Relaxed crystal structures

LaZn (Cmcm), relaxed in r2SCAN:
{"group": "Cmcm", "cell": {"a": 3.829, "b": 12.353, "c": 4.553}, "sites": [["La", "4c", 0, 0.1508, 0.25], ["Zn", "4c", 0, 0.4405, 0.25]]}

La2Zn3Al (P6/mmm), relaxed in r2SCAN:
{"group": "P6/mmm", "cell": {"a": 9.184, "c": 3.864}, "sites": [["La", "1a", 0, 0, 0], ["La", "3f", 0.5, 0, 0], ["Al", "2d", "1/3", "2/3", 0.5], ["Zn", "6m", 0.1661, 0.3322, 0.5]]}

LaAgZn3 (Cmcm), relaxed in r2SCAN:
{"group": "Cmcm", "cell": {"a": 6.489, "b": 10.488, "c": 5.922}, "sites": [["La", "4c", 0, 0.2289, 0.25], ["Ag", "4c", 0, 0.8997, 0.25], ["Zn", "4c", 0, 0.6516, 0.25], ["Zn", "8e", 0.2972, 0, 0]]}

LaCdZn3 (Cmcm), relaxed in r2SCAN:
{"group": "Cmcm", "cell": {"a": 6.492, "b": 10.458, "c": 6.144}, "sites": [["La", "4c", 0, 0.2334, 0.25], ["Cd", "4c", 0, 0.8976, 0.25], ["Zn", "4c", 0, 0.6471, 0.25], ["Zn", "8e", 0.3016, 0, 0]]}

LaZn2Al (Cmcm), relaxed in PBE:
{"group": "Cmcm", "cell": {"a": 4.392, "b": 17.942, "c": 4.446}, "sites": [["La", "4c", 0, 0.1109, 0.25], ["Zn", "4c", 0, 0.3241, 0.25], ["Al", "4c", 0, 0.4638, 0.25], ["Zn", "4c", 0, 0.7505, 0.25]]}

La4MgZn5 (P4/m), relaxed in PBE:
{"group": "P4/m", "cell": {"a": 8.177, "c": 3.906}, "sites": [["La", "4k", 0.2108, 0.6506, 0.5], ["Zn", "4j", 0.3611, 0.9049, 0], ["Mg", "1a", 0, 0, 0], ["Zn", "1c", 0.5, 0.5, 0]]}

LaCuZn3 (Cmcm), relaxed in r2SCAN:
{"group": "Cmcm", "cell": {"a": 5.973, "b": 10.113, "c": 6.206}, "sites": [["La", "4c", 0, 0.2348, 0.25], ["Zn", "4c", 0, 0.8842, 0.25], ["Cu", "4c", 0, 0.6431, 0.25], ["Zn", "8e", 0.2827, 0, 0]]}

LaAgZn3 (I4mm), relaxed in r2SCAN:
{"group": "I4mm", "cell": {"a": 4.397, "c": 10.474}, "sites": [["La", "2a", 0, 0, 0], ["Ag", "2a", 0, 0, 0.6241], ["Zn", "2a", 0, 0, 0.3788], ["Zn", "4b", 0, 0.5, 0.2595]]}

LaZn (Pnma), relaxed in r2SCAN:
{"group": "Pnma", "cell": {"a": 6.794, "b": 4.701, "c": 6.595}, "sites": [["La", "4c", 0.1413, 0.25, 0.1392], ["Zn", "4c", 0.0567, 0.25, 0.6062]]}

LaGa (Pnma), relaxed in r2SCAN:
{"group": "Pnma", "cell": {"a": 8.668, "b": 4.273, "c": 6.008}, "sites": [["La", "4c", 0.1829, 0.25, 0.1156], ["Ga", "4c", 0.0275, 0.25, 0.6221]]}
